Relaxed crystal structures

Cu3VS3 (P63/mmc), relaxed in r2SCAN+rVV10:
{"group": "P6_3/mmc", "cell": {"a": 6.625, "c": 6.119}, "sites": [["Cu", "6h", 0.4556, 0.9112, 0.25], ["V", "2a", 0, 0, 0], ["S", "6h", 0.8397, 0.6794, 0.25]]}

Cu3VS3 (R-3), relaxed in r2SCAN+rVV10:
{"group": "R-3", "cell": {"a": 6.452, "c": 17.839}, "sites": [["V", "6c", 0, 0, 0.3338], ["S", "18f", 0.3542, 0.0041, 0.0765], ["Cu", "18f", 0.352, 0.0132, 0.2092]]}

Cu3VS3 (Imm2), relaxed in r2SCAN+rVV10:
{"group": "Imm2", "cell": {"a": 3.801, "b": 11.236, "c": 5.434}, "sites": [["V", "2a", 0, 0, 0], ["Cu", "2a", 0, 0, 0.5035], ["Cu", "4d", 0, 0.3198, 0.485], ["S", "2b", 0.5, 0, 0.2443], ["S", "4d", 0, 0.1655, 0.7538]]}

Cu3VS3 (Cmm2), relaxed in r2SCAN+rVV10:
{"group": "Cmm2", "cell": {"a": 7.534, "b": 7.521, "c": 43.494}, "sites": [["Cu", "2a", 0, 0, -0.001], ["Cu", "2b", 0, 0.5, 0], ["Cu", "4c", 0.25, 0.25, 0.0001], ["Cu", "4d", 0.2477, 0, 0.0378], ["Cu", "4e", 0, 0.2482, 0.0386], ["Cu", "2a", 0, 0, 0.0773], ["Cu", "2b", 0, 0.5, 0.0755], ["Cu", "4c", 0.25, 0.25, 0.0753], ["V", "2a", 0, 0, 0.1433], ["V", "2a", 0, 0, 0.267], ["V", "2a", 0, 0, 0.3898], ["V", "2a", 0, 0, 0.5126], ["V", "2a", 0, 0, 0.6354], ["V", "2a", 0, 0, 0.7582], ["Cu", "4c", 0.25, 0.25, 0.1451], ["Cu", "4c", 0.25, 0.25, 0.267], ["Cu", "4c", 0.25, 0.25, 0.3898], ["Cu", "4c", 0.25, 0.25, 0.5126], ["Cu", "4c", 0.25, 0.25, 0.6354], ["Cu", "4c", 0.25, 0.25, 0.7582], ["Cu", "2a", 0, 0, 0.2057], ["Cu", "2a", 0, 0, 0.3284], ["Cu", "2a", 0, 0, 0.4512], ["Cu", "2a", 0, 0, 0.574], ["Cu", "2a", 0, 0, 0.6968], ["Cu", "2a", 0, 0, 0.819], ["S", "4d", 0.2471, 0, 0.1127], ["S", "4d", 0.239, 0, 0.2376], ["S", "4d", 0.239, 0, 0.3604], ["S", "4d", 0.239, 0, 0.4832], ["S", "4d", 0.239, 0, 0.606], ["S", "4d", 0.2391, 0, 0.7288], ["S", "4d", 0.2486, 0, 0.8509], ["S", "4d", 0.2516, 0, 0.9727], ["S", "4e", 0, 0.2396, 0.1731], ["S", "4e", 0, 0.2394, 0.2963], ["S", "4e", 0, 0.2393, 0.4191], ["S", "4e", 0, 0.2393, 0.5419], ["S", "4e", 0, 0.2393, 0.6647], ["S", "4e", 0, 0.2401, 0.7875], ["S", "4e", 0, 0.2496, 0.9165], ["V", "2a", 0, 0, 0.8838], ["V", "2b", 0, 0.5, 0.8836], ["V", "4c", 0.25, 0.25, 0.8844]]}

Cu3VS3 (P1), relaxed in r2SCAN+rVV10:
{"group": "P1", "cell": {"a": 6.452, "b": 6.458, "c": 12.401, "alpha": 95.21, "beta": 80.15, "gamma": 119.76}, "sites": [["V", "1a", 0, 0, 0], ["V", "1a", 0.3363, 0.6834, -0.0011], ["V", "1a", 0.6636, 0.3497, -0.0046], ["S", "1a", 0.6281, 0.0153, 0.1095], ["S", "1a", 0.9585, 0.6681, 0.1111], ["S", "1a", 0.2972, 0.3453, 0.111], ["Cu", "1a", 0.2735, 0.0096, 0.1803], ["Cu", "1a", 0.9412, 0.3458, 0.182], ["Cu", "1a", 0.5694, 0.0047, 0.2974], ["Cu", "1a", 0.8942, 0.6809, 0.2985], ["Cu", "1a", 0.2329, 0.3433, 0.3023], ["S", "1a", 0.1951, 0.0067, 0.3776], ["S", "1a", 0.8693, 0.3324, 0.3775], ["S", "1a", 0.5473, 0.6823, 0.3686], ["V", "1a", 0.8471, 0.0052, 0.4373], ["Cu", "1a", 0.1323, 0.0001, 0.5728], ["Cu", "1a", 0.7936, 0.3355, 0.5722], ["Cu", "1a", 0.4678, 0.6647, 0.5551], ["S", "1a", 0.7742, -0.0066, 0.616], ["S", "1a", 0.1162, 0.6645, 0.6186], ["S", "1a", 0.4433, 0.3363, 0.6217], ["Cu", "1a", 0.1747, 0.4391, 0.7306], ["Cu", "1a", 0.7479, 0.026, 0.8006], ["Cu", "1a", 0.0642, 0.7966, 0.7862], ["Cu", "1a", 0.5207, 0.3375, 0.7886], ["S", "1a", 0.3701, 0.0055, 0.886], ["S", "1a", 0.6934, 0.6758, 0.8847], ["S", "1a", 0.0237, 0.3308, 0.9003]]}

Cu3VS3 (P42/mnm), relaxed in r2SCAN+rVV10:
{"group": "P4_2/mnm", "cell": {"a": 5.442, "c": 15.693}, "sites": [["V", "4e", 0, 0, 0.0832], ["Cu", "4e", 0, 0, 0.2587], ["Cu", "8h", 0, 0.5, 0.0924], ["S", "4f", 0.2488, 0.2488, 0], ["S", "8j", 0.2593, 0.2593, 0.3309]]}

Cu3VS3 (Cmm2), relaxed in r2SCAN+rVV10:
{"group": "Cmm2", "cell": {"a": 7.502, "b": 7.482, "c": 44.128}, "sites": [["V", "2a", 0, 0, 0], ["Cu", "2b", 0, 0.5, 0.0026], ["V", "4c", 0.25, 0.25, 0.0007], ["Cu", "4d", 0.2554, 0, 0.0429], ["Cu", "4e", 0, 0.2514, 0.0418], ["Cu", "2a", 0, 0, 0.0808], ["Cu", "2b", 0, 0.5, 0.082], ["Cu", "4c", 0.25, 0.25, 0.0801], ["V", "2a", 0, 0, 0.1484], ["V", "2a", 0, 0, 0.2701], ["V", "2a", 0, 0, 0.3914], ["V", "2a", 0, 0, 0.5127], ["V", "2a", 0, 0, 0.634], ["V", "2a", 0, 0, 0.7553], ["V", "2a", 0, 0, 0.8765], ["Cu", "4c", 0.25, 0.25, 0.1492], ["Cu", "4c", 0.25, 0.25, 0.2701], ["Cu", "4c", 0.25, 0.25, 0.3914], ["Cu", "4c", 0.25, 0.25, 0.5127], ["Cu", "4c", 0.25, 0.25, 0.634], ["Cu", "4c", 0.25, 0.25, 0.7553], ["Cu", "4c", 0.25, 0.25, 0.8767], ["Cu", "2a", 0, 0, 0.2096], ["Cu", "2a", 0, 0, 0.3307], ["Cu", "2a", 0, 0, 0.452], ["Cu", "2a", 0, 0, 0.5733], ["Cu", "2a", 0, 0, 0.6946], ["Cu", "2a", 0, 0, 0.8159], ["Cu", "2a", 0, 0, 0.9371], ["S", "4d", 0.2404, 0, 0.1171], ["S", "4d", 0.2396, 0, 0.241], ["S", "4d", 0.2396, 0, 0.3623], ["S", "4d", 0.2397, 0, 0.4836], ["S", "4d", 0.2397, 0, 0.6049], ["S", "4d", 0.2397, 0, 0.7262], ["S", "4d", 0.2398, 0, 0.8475], ["S", "4d", 0.2532, 0, 0.9669], ["S", "4e", 0, 0.2412, 0.1775], ["S", "4e", 0, 0.2402, 0.2991], ["S", "4e", 0, 0.2402, 0.4204], ["S", "4e", 0, 0.2402, 0.5417], ["S", "4e", 0, 0.2402, 0.663], ["S", "4e", 0, 0.2402, 0.7843], ["S", "4e", 0, 0.2401, 0.9057]]}

Cu3VS3 (P1), relaxed in r2SCAN+rVV10:
{"group": "P1", "cell": {"a": 6.87, "b": 6.932, "c": 22.42, "alpha": 99.85, "beta": 82.57, "gamma": 119.9}, "sites": [["V", "1a", 0.6667, 0.3333, 0], ["V", "1a", 0.22, 0.363, -0.0011], ["V", "1a", 0.6633, 0.8227, -0.0001], ["V", "1a", 0.2306, 0.8594, -0.0009], ["V", "1a", 0.9449, 0.5631, 0.7181], ["V", "1a", 0.389, 0.5379, 0.7202], ["V", "1a", 0.9483, 1.057, 0.7187], ["V", "1a", 0.4029, 1.0651, 0.7194], ["S", "1a", 0.0211, 0.0348, 0.0561], ["S", "1a", 0.529, 0.0464, 0.0659], ["S", "1a", 0.0135, 0.5439, 0.0598], ["S", "1a", 0.5065, 0.5327, 0.0694], ["S", "1a", 0.233, 0.2481, 0.791], ["S", "1a", 0.7468, 0.2485, 0.7815], ["S", "1a", 0.2366, 0.7517, 0.7881], ["S", "1a", 0.743, 0.7453, 0.7818], ["S", "1a", 0.3702, 0.6457, 0.9349], ["S", "1a", 0.8745, 0.6505, 0.942], ["S", "1a", 0.3684, 0.1478, 0.9361], ["S", "1a", 0.8676, 0.1473, 0.9435], ["S", "1a", 0.5999, 0.8691, 0.6627], ["S", "1a", 0.1106, 0.858, 0.6511], ["S", "1a", 0.6046, 0.3774, 0.6584], ["S", "1a", 1.0888, 0.3503, 0.6546], ["S", "1a", 0.3175, -0.0047, 0.2203], ["S", "1a", -0.0272, 0.38, 0.2145], ["S", "1a", 0.6742, 0.7224, 0.218], ["S", "1a", 0.6408, 0.4486, 0.3382], ["S", "1a", 0.982, 0.1493, 0.3794], ["S", "1a", 0.6198, 0.1726, 0.4995], ["S", "1a", -0.0146, 0.8321, 0.4944], ["S", "1a", 0.2617, 0.4645, 0.5125], ["Cu", "1a", 0.4089, 0.6158, 0.8376], ["Cu", "1a", 0.8848, 0.6025, 0.8418], ["Cu", "1a", 0.4158, 0.1144, 0.8384], ["Cu", "1a", 0.8774, 0.0969, 0.8433], ["Cu", "1a", 0.2, -0.059, 0.1245], ["Cu", "1a", 0.1914, 0.3376, 0.1308], ["Cu", "1a", 0.882, 0.5618, 0.1571], ["Cu", "1a", -0.2192, -0.1486, 0.1287], ["Cu", "1a", 0.3231, 0.6545, 0.2191], ["Cu", "1a", 0.481, 0.3521, 0.2088], ["Cu", "1a", 0.8281, 0.8705, 0.3064], ["Cu", "1a", 0.2633, 0.1831, 0.31], ["Cu", "1a", 0.9051, 0.292, 0.3085], ["Cu", "1a", 0.3775, 0.416, 0.4138], ["Cu", "1a", 0.6764, 0.2703, 0.406], ["Cu", "1a", -0.2056, 0.7509, 0.4087], ["Cu", "1a", 0.0431, 0.0934, 0.2168], ["Cu", "1a", 0.9215, 0.1251, 0.4942], ["Cu", "1a", -0.2269, -0.1355, 0.5743], ["Cu", "1a", 0.6357, 0.5196, 0.498], ["Cu", "1a", 0.4915, 0.8083, 0.4871], ["Cu", "1a", 0.1433, 0.7208, 0.5539], ["Cu", "1a", 0.4222, 0.4838, 0.599], ["Cu", "1a", 0.5135, 1.0509, 0.5935]]}

Cu3VS3 (Cm), relaxed in r2SCAN+rVV10:
{"group": "Cm", "cell": {"a": 7.474, "b": 7.474, "c": 48.883, "beta": 90.17}, "sites": [["Cu", "2a", 0.0065, 0, -0.001], ["Cu", "2a", 0.52, 0, 0], ["Cu", "4b", 0.2607, 0.2563, -0.0005], ["Cu", "2a", 0.2581, 0, 0.0343], ["Cu", "2a", 0.7654, 0, 0.0324], ["Cu", "4b", 0.01, 0.2482, 0.034], ["Cu", "2a", 0.0063, 0, 0.0693], ["Cu", "2a", 0.5116, 0, 0.0672], ["Cu", "4b", 0.2607, 0.2501, 0.0675], ["V", "2a", -0.0047, 0, 0.1286], ["V", "2a", -0.0009, 0, 0.2388], ["V", "2a", 0.001, 0, 0.3484], ["V", "2a", 0.003, 0, 0.458], ["V", "2a", 0.0049, 0, 0.5676], ["V", "2a", 0.0069, 0, 0.6772], ["V", "2a", 0.0089, 0, 0.7868], ["Cu", "4b", 0.2457, 0.2505, 0.1298], ["Cu", "4b", 0.249, 0.25, 0.2387], ["Cu", "4b", 0.251, 0.25, 0.3484], ["Cu", "4b", 0.253, 0.25, 0.458], ["Cu", "4b", 0.2549, 0.25, 0.5676], ["Cu", "4b", 0.2569, 0.25, 0.6772], ["Cu", "4b", 0.2589, 0.25, 0.7868], ["Cu", "2a", -0.002, 0, 0.1841], ["Cu", "2a", 0, 0, 0.2936], ["Cu", "2a", 0.002, 0, 0.4032], ["Cu", "2a", 0.0039, 0, 0.5128], ["Cu", "2a", 0.0059, 0, 0.6224], ["Cu", "2a", 0.0079, 0, 0.732], ["Cu", "2a", 0.0103, 0, 0.8411], ["S", "2a", 0.2424, 0, 0.1015], ["S", "2a", 0.7493, 0, 0.1005], ["S", "2a", 0.2388, 0, 0.2125], ["S", "2a", 0.7582, 0, 0.2125], ["S", "2a", 0.2409, 0, 0.3221], ["S", "2a", 0.7602, 0, 0.3221], ["S", "2a", 0.2428, 0, 0.4317], ["S", "2a", 0.7622, 0, 0.4317], ["S", "2a", 0.2447, 0, 0.5413], ["S", "2a", 0.7641, 0, 0.5413], ["S", "2a", 0.2467, 0, 0.6509], ["S", "2a", 0.766, 0, 0.6509], ["S", "2a", 0.2488, 0, 0.7605], ["S", "2a", 0.768, 0, 0.7605], ["S", "2a", 0.2612, 0, 0.8694], ["S", "2a", 0.7629, 0, 0.8698], ["S", "2a", 0.2667, 0, 0.9758], ["S", "4b", -0.0036, 0.2407, 0.1551], ["S", "4b", -0.0005, 0.2402, 0.265], ["S", "4b", 0.0015, 0.2402, 0.3746], ["S", "4b", 0.0035, 0.2402, 0.4842], ["S", "4b", 0.0054, 0.2402, 0.5939], ["S", "4b", 0.0074, 0.2402, 0.7035], ["S", "4b", 0.0094, 0.2409, 0.8131], ["S", "4b", 0.0132, 0.2495, 0.9289], ["V", "2a", 0.0136, 0, 0.8992], ["V", "2a", 0.5117, 0, 0.8991], ["V", "4b", 0.2626, 0.2491, 0.8998]]}

Cu3VS3 (C2/m), relaxed in r2SCAN+rVV10:
{"group": "C2/m", "cell": {"a": 19.446, "b": 3.689, "c": 6.048, "beta": 94.26}, "sites": [["V", "4i", 0.3407, 0, 0.0289], ["S", "4i", 0.1145, 0, 0.1895], ["S", "4i", 0.4377, 0, 0.2828], ["S", "4i", 0.7763, 0, 0.2267], ["Cu", "4i", 0.1059, 0, 0.5731], ["Cu", "4i", 0.4476, 0, 0.7079], ["Cu", "4i", 0.7807, 0, 0.6163]]}

Cu3VS3 (P-1), relaxed in r2SCAN+rVV10:
{"group": "P-1", "cell": {"a": 6.515, "b": 6.261, "c": 7.275, "alpha": 62.87, "beta": 119.05, "gamma": 116.52}, "sites": [["V", "2i", 0.3766, 0.7393, -0.0329], ["S", "2i", 0.398, 0.8921, 0.2318], ["S", "2i", 0.0346, 0.2435, 0.2288], ["S", "2i", 0.6947, 0.5298, 0.2419], ["Cu", "2i", 0.8016, 0.8093, 0.9441], ["Cu", "2i", 0.2134, 0.1116, 0.6002], ["Cu", "2i", 0.8748, 0.4527, 0.6175]]}

Cu3VS3 (C2/m), relaxed in r2SCAN+rVV10:
{"group": "C2/m", "cell": {"a": 19.674, "b": 3.635, "c": 9.356, "beta": 138.33}, "sites": [["V", "4i", 0.3496, 0, 0.0256], ["S", "4i", 0.1804, 0, 0.1999], ["S", "4i", 0.5285, 0, 0.2666], ["S", "4i", 0.8508, 0, 0.2172], ["Cu", "4i", 0.3999, 0, 0.8307], ["Cu", "4i", 0.9795, 0, 0.602], ["Cu", "4i", 0.6616, 0, 0.637]]}

Cu3VS3 (P2), relaxed in r2SCAN+rVV10:
{"group": "P2", "cell": {"a": 5.229, "b": 43.224, "c": 5.231, "beta": 90.12}, "sites": [["Cu", "1a", 0, 0, 0], ["Cu", "1a", 0, 0.0719, 0], ["Cu", "1a", 0, 0.1502, 0], ["Cu", "1a", 0, 0.3779, 0], ["Cu", "1a", 0, 0.5029, 0], ["Cu", "1a", 0, 0.6272, 0], ["Cu", "1a", 0, 0.7517, 0], ["Cu", "1a", 0, 0.8762, 0], ["Cu", "1b", 0, 0.0688, 0.5], ["Cu", "1b", 0, 0.1512, 0.5], ["Cu", "1b", 0, 0.441, 0.5], ["Cu", "1b", 0, 0.5649, 0.5], ["Cu", "1b", 0, 0.6895, 0.5], ["Cu", "1b", 0, 0.814, 0.5], ["Cu", "1b", 0, 0.9384, 0.5], ["Cu", "1c", 0.5, 0.0716, 0], ["Cu", "1c", 0.5, 0.15, 0], ["Cu", "1c", 0.5, 0.4403, 0], ["Cu", "1d", 0.5, 0.0719, 0.5], ["Cu", "1d", 0.5, 0.1506, 0.5], ["Cu", "1d", 0.5, 0.3773, 0.5], ["Cu", "1d", 0.5, 0.5029, 0.5], ["Cu", "1d", 0.5, 0.6272, 0.5], ["Cu", "1d", 0.5, 0.7517, 0.5], ["Cu", "1d", 0.5, 0.8762, 0.5], ["Cu", "1d", 0.5, 0.9998, 0.5], ["Cu", "2e", 0.2466, 0.1104, 0.2539], ["Cu", "2e", 0.2479, 0.11, 0.7476], ["V", "1b", 0, 0.0013, 0.5], ["V", "1b", 0, 0.3791, 0.5], ["V", "1b", 0, 0.5027, 0.5], ["V", "1b", 0, 0.6272, 0.5], ["V", "1b", 0, 0.7517, 0.5], ["V", "1b", 0, 0.8763, 0.5], ["V", "2e", 0.2462, 0.292, 0.7827], ["V", "2e", 0.2527, 0.2364, 0.2092], ["S", "2e", 0.239, 0.3481, 0.7406], ["S", "2e", 0.242, 0.5327, 0.2581], ["S", "2e", 0.2423, 0.5973, 0.7422], ["S", "2e", 0.2416, 0.6572, 0.2584], ["S", "2e", 0.2422, 0.7218, 0.7422], ["S", "2e", 0.2416, 0.7817, 0.2584], ["S", "2e", 0.2422, 0.8463, 0.7422], ["S", "2e", 0.2416, 0.9062, 0.2584], ["S", "2e", 0.2421, 0.971, 0.7425], ["S", "2e", 0.2447, 0.0328, 0.2563], ["S", "2e", 0.248, 0.2362, 0.7417], ["S", "2e", 0.2479, 0.4722, 0.748], ["S", "2e", 0.249, 0.4095, 0.2526], ["S", "2e", 0.2513, 0.1812, 0.2476], ["S", "2e", 0.2526, 0.2921, 0.2583]]}

Cu3VS3 (P2), relaxed in r2SCAN+rVV10:
{"group": "P2", "cell": {"a": 5.231, "b": 34.763, "c": 5.234, "beta": 90.03}, "sites": [["Cu", "1a", 0, 0, 0], ["Cu", "1a", 0, 0.0759, 0], ["Cu", "1a", 0, 0.2297, 0], ["Cu", "1a", 0, 0.3845, 0], ["Cu", "1a", 0, 0.5393, 0], ["Cu", "1a", 0, 0.9004, 0], ["Cu", "1b", 0, 0.1522, 0.5], ["Cu", "1b", 0, 0.3071, 0.5], ["Cu", "1b", 0, 0.4619, 0.5], ["Cu", "1b", 0, 0.6165, 0.5], ["Cu", "1b", 0, 0.9008, 0.5], ["Cu", "1b", 0, 0.9998, 0.5], ["Cu", "1c", 0.5, 0.1522, 0], ["Cu", "1c", 0.5, 0.3071, 0], ["Cu", "1c", 0.5, 0.4619, 0], ["Cu", "1c", 0.5, 0.617, 0], ["Cu", "1c", 0.5, 0.9001, 0], ["Cu", "1c", 0.5, 0.9999, 0], ["Cu", "1d", 0.5, 0.9005, 0.5], ["Cu", "1d", 0.5, 0.9983, 0.5], ["Cu", "2e", 0.2488, 0.9504, 0.248], ["Cu", "2e", 0.25, 0.9498, 0.7513], ["V", "1a", 0, 0.1524, 0], ["V", "1a", 0, 0.3071, 0], ["V", "1a", 0, 0.4619, 0], ["V", "1a", 0, 0.6169, 0], ["V", "2e", 0.2178, 0.725, 0.2438], ["V", "2e", 0.2183, 0.7939, 0.7492], ["S", "2e", 0.2422, 0.115, 0.7578], ["S", "2e", 0.2422, 0.1895, 0.2422], ["S", "2e", 0.2416, 0.2699, 0.7584], ["S", "2e", 0.2421, 0.3443, 0.242], ["S", "2e", 0.2417, 0.4247, 0.7584], ["S", "2e", 0.2421, 0.4991, 0.2421], ["S", "2e", 0.2419, 0.5794, 0.7593], ["S", "2e", 0.242, 0.6533, 0.2438], ["S", "2e", 0.2491, 0.8623, 0.7492], ["S", "2e", 0.2538, 0.0372, 0.2541], ["S", "2e", 0.2545, 0.7942, 0.2494], ["S", "2e", 0.2618, 0.7244, 0.7477]]}

Cu3VS3 (R3c), relaxed in r2SCAN+rVV10:
{"group": "R3c", "cell": {"a": 11.535, "c": 6.007}, "sites": [["Cu", "18b", 0.0515, 0.5056, 0], ["V", "6a", 0, 0, 0.3611], ["S", "18b", 0.1703, 0.4902, 0.2811]]}
